Relaxed point defects in WZr15N16O9 (P1)

Each is one defect in a periodic cell, named by the atoms that it adds and removes. Nearby atoms may have rearranged, and its site needn't be the most stable one. Unless it was free, the lattice is the bulk crystal's, which may come from another functional.

One N vacancy (N31O18W2Zr30, net moment 1 μB), relaxed in r2SCAN:
81
Lattice="5.7876 -4.2005 -7.1387 -5.8408 -8.2935 -0.0904 -17.5755 -12.4876 -7.3483" pbc="T T T"
W -11.746 -16.52 -14.132
O -15.297 -22.099 -13
Zr -17.345 -21.652 -12.808
N -14.153 -19.592 -12.848
Zr -14.475 -17.498 -12.742
N -12.207 -17.504 -12.591
Zr -8.782 -15.817 -12.403
O -12.684 -14.384 -11.229
Zr -8.682 -12.637 -11.045
O -6.514 -12.309 -10.954
N -16.628 -20.695 -10.914
Zr -17.502 -18.755 -10.93
O -9.889 -16.871 -10.911
Zr -11.986 -16.349 -10.774
Zr -14.786 -14.619 -10.801
N -14.127 -16.668 -10.717
N -8.093 -14.649 -10.654
O -18.722 -19.582 -9.349
N -16.565 -17.724 -9.283
Zr -11.958 -13.336 -9.275
Zr -3.14 -13.411 -9.222
N -8.346 -11.692 -9.179
Zr -9.012 -15.806 -9.102
O -4.035 -11.267 -9.06
N -2.002 -9.351 -9.143
O -12.21 -17.907 -9.041
N -11.154 -15.303 -9.001
N -14.104 -13.762 -8.978
N -5.262 -13.773 -8.992
Zr -6.15 -11.77 -8.981
Zr -14.458 -17.851 -8.928
Zr 0.07 -9.512 -8.813
N -16.995 -14.618 -7.642
N -8.208 -14.55 -7.629
N -10.921 -12.62 -7.554
O -18.564 -17.057 -7.482
N -2.159 -12.674 -7.459
Zr -2.732 -10.571 -7.49
N -13.964 -16.307 -7.389
Zr -11.371 -10.447 -7.352
Zr -11.839 -16.528 -7.325
W -8.817 -12.416 -7.262
N 0.655 -8.069 -7.269
Zr 2.791 -8.191 -7.226
Zr -14.92 -14.374 -7.112
Zr -6.11 -14.406 -7.099
N -15.569 -12.203 -7.105
O -3.792 -8.684 -7.138
N -6.725 -12.266 -7.01
N -9.172 -10.607 -6.928
N -0.717 -10.481 -6.881
Zr -17.75 -15.653 -5.918
O -12.572 -11.269 -5.781
O -6.479 -9.673 -5.712
N -10.95 -9.266 -5.657
Zr -3.193 -7.073 -5.721
O -3.644 -11.111 -5.621
N -5.401 -7.069 -5.55
N -13.677 -13.613 -5.458
Zr -11.54 -13.244 -5.548
Zr -8.872 -8.994 -5.497
N -9.237 -13.317 -5.413
O -15.725 -15.314 -5.263
Zr -5.701 -11.623 -5.254
N 0.972 -5.351 -5.316
O -1.114 -7.307 -5.22
O -9.393 -10.395 -3.955
Zr -11.659 -10.272 -3.917
Zr -5.767 -8.436 -3.888
O -3.452 -8.295 -3.94
N -7.865 -8.184 -3.666
Zr -8.664 -6.208 -3.666
O -1.056 -4.358 -3.72
N -11.188 -12.425 -3.577
Zr -9.037 -12.337 -3.511
N -5.166 -10.47 -3.414
N -5.376 -7.41 -2.069
Zr -3.254 -7.582 -1.849
O -3.431 -5.409 -1.808
Zr -0.22 -3.345 -1.805
N -2.297 -2.841 -1.692
